Relaxed structures from a DFT study of these cases:
- a parallel bilayer of H-MoTe2 in AbA BcB stacking; sites lettered from the bottom, anions in capitals
- a parallel bilayer of H-MoTe2 midway between AbA BcB and AbA CaC stacking; sites lettered from the bottom, anions in capitals
- a parallel bilayer of H-MoTe2 in AbA AbA stacking; sites lettered from the bottom, anions in capitals
- a parallel bilayer of H-MoTe2 sliding from AbA BcB to AbA CaC stacking; sites lettered from the bottom, anions in capitals
- a parallel bilayer of H-MoTe2 with its upper layer shifted 1/6 of the cell's long diagonal from AbA AbA stacking; sites lettered from the bottom, anions in capitals
- a parallel bilayer of H-MoTe2 with its upper layer shifted 5/12 of the cell's long diagonal from AbA AbA stacking; sites lettered from the bottom, anions in capitals

They can include metastable forms, forms that only their symmetry keeps from distorting, and reference structures, such as a clean host or a free molecule. Many lattices were held, and may come from another functional.

A free-standing sheet (2 Mo and 4 Te atoms), relaxed in r2SCAN+rVV10:
6
Lattice="3.0624 -1.7681 0 3.0624 1.7681 0 0 0 25" pbc="T T F"
Te 0 0 6.77
Mo 2.042 0 8.567
Te 0 0 10.367
Te 0 0 14.633
Mo 2.042 0 16.433
Te 0 0 18.23

A free-standing sheet (2 Mo and 4 Te atoms), relaxed in r2SCAN+rVV10 with the layers' lateral shift held:
6
Lattice="3.0624 -1.7681 0 3.0624 1.7681 0 0 0 25" pbc="T T F"
Te 0.004 0 6.912
Mo 2.042 0 8.71
Te 6.121 0 10.509
Te 1.025 0 14.491
Mo 3.062 0 16.29
Te 1.017 0 18.088

A free-standing sheet (2 Mo and 4 Te atoms), relaxed in r2SCAN+rVV10 with the layers' lateral shift held:
6
Lattice="3.0624 -1.7681 0 3.0624 1.7681 0 0 0 25" pbc="T T F"
Te 6.123 0 7.081
Mo 2.042 0 8.878
Te 0.002 0 10.678
Te 2.55 0 14.323
Mo 4.594 0 16.122
Te 2.553 0 17.919

A free-standing sheet (2 Mo and 4 Te atoms), relaxed in rev-vdW-DF2:
6
Lattice="3.0509 -1.7614 0 3.0509 1.7614 0 0 0 25" pbc="T T F"
Te 0 0 6.781
Mo 2.034 0 8.597
Te 0 0 10.415
Te 0 0 14.585
Mo 2.034 0 16.403
Te 0 0 18.219

A free-standing sheet (2 Mo and 4 Te atoms), relaxed in rev-vdW-DF2 with the layers' lateral shift held:
6
Lattice="3.0509 -1.7614 0 3.0509 1.7614 0 0 0 25" pbc="T T F"
Te 0.004 0 6.921
Mo 2.034 0 8.737
Te 6.097 0 10.555
Te 1.021 0 14.445
Mo 3.051 0 16.263
Te 1.013 0 18.079

A free-standing sheet (2 Mo and 4 Te atoms), relaxed in rev-vdW-DF2 with the layers' lateral shift held:
6
Lattice="3.0509 -1.7614 0 3.0509 1.7614 0 0 0 25" pbc="T T F"
Te 6.099 0 7.105
Mo 2.034 0 8.92
Te 0.003 0 10.739
Te 2.54 0 14.262
Mo 4.577 0 16.079
Te 2.544 0 17.895

A free-standing sheet (2 Mo and 4 Te atoms), relaxed in optB86b-vdW:
6
Lattice="3.047 -1.7592 0 3.047 1.7592 0 0 0 25" pbc="T T F"
Te 0 0 6.779
Mo 2.031 0 8.595
Te 0 0 10.414
Te 0 0 14.586
Mo 2.031 0 16.405
Te 0 0 18.221

A free-standing sheet (2 Mo and 4 Te atoms), relaxed in optB86b-vdW with the layers' lateral shift held:
6
Lattice="3.047 -1.7592 0 3.047 1.7592 0 0 0 25" pbc="T T F"
Te 0.004 0 6.916
Mo 2.032 0 8.732
Te 6.09 0 10.552
Te 1.02 0 14.448
Mo 3.047 0 16.268
Te 1.012 0 18.084

A free-standing sheet (2 Mo and 4 Te atoms), relaxed in optB86b-vdW:
6
Lattice="3.047 -1.7592 0 3.047 1.7592 0 0 0 25" pbc="T T F"
Te 0 0 7.143
Mo 2.031 0 8.958
Te 0 0 10.778
Te 2.031 0 14.223
Mo 4.063 0 16.041
Te 2.031 0 17.858

A free-standing sheet (2 Mo and 4 Te atoms), relaxed in optB86b-vdW with the layers' lateral shift held:
6
Lattice="3.047 -1.7592 0 3.047 1.7592 0 0 0 25" pbc="T T F"
Te 6.092 0 7.101
Mo 2.031 0 8.916
Te 0.002 0 10.736
Te 2.537 0 14.264
Mo 4.571 0 16.083
Te 2.541 0 17.899

A free-standing sheet (2 Mo and 4 Te atoms), relaxed in optB86b-vdW with the layers' lateral shift held:
6
Lattice="3.047 -1.7592 0 3.047 1.7592 0 0 0 25" pbc="T T F"
Te 0 0 7.067
Mo 2.031 0 8.883
Te 0 0 10.702
Te 3.047 0 14.298
Mo 5.078 0 16.117
Te 3.047 0 17.933

A free-standing sheet (2 Mo and 4 Te atoms), relaxed in LDA:
6
Lattice="3.0005 -1.7324 0 3.0005 1.7324 0 0 0 25" pbc="T T F"
Te 0 0 6.794
Mo 2 0 8.594
Te 0 0 10.397
Te 0 0 14.603
Mo 2 0 16.406
Te 0 0 18.206

A free-standing sheet (2 Mo and 4 Te atoms), relaxed in LDA with the layers' lateral shift held:
6
Lattice="3.0005 -1.7324 0 3.0005 1.7324 0 0 0 25" pbc="T T F"
Te 0.004 0 6.964
Mo 2.001 0 8.764
Te 5.997 0 10.567
Te 1.004 0 14.433
Mo 3 0 16.236
Te 0.997 0 18.037

A free-standing sheet (2 Mo and 4 Te atoms), relaxed in LDA with the layers' lateral shift held:
6
Lattice="3.0005 -1.7324 0 3.0005 1.7324 0 0 0 25" pbc="T T F"
Te 5.998 0 7.18
Mo 2 0 8.98
Te 0.003 0 10.784
Te 2.499 0 14.217
Mo 4.501 0 16.019
Te 2.502 0 17.82

A free-standing sheet (2 Mo and 4 Te atoms), relaxed in r2SCAN+rVV10 with the layers' lateral shift held:
6
Lattice="3.0624 -1.7681 0 3.0624 1.7681 0 0 0 25" pbc="T T F"
Te 3.062 1.764 6.992
Mo 2.042 0 8.79
Te 3.063 -1.763 10.589
Te 3.063 0.437 14.411
Mo 5.104 0.442 16.21
Te 3.062 0.447 18.008
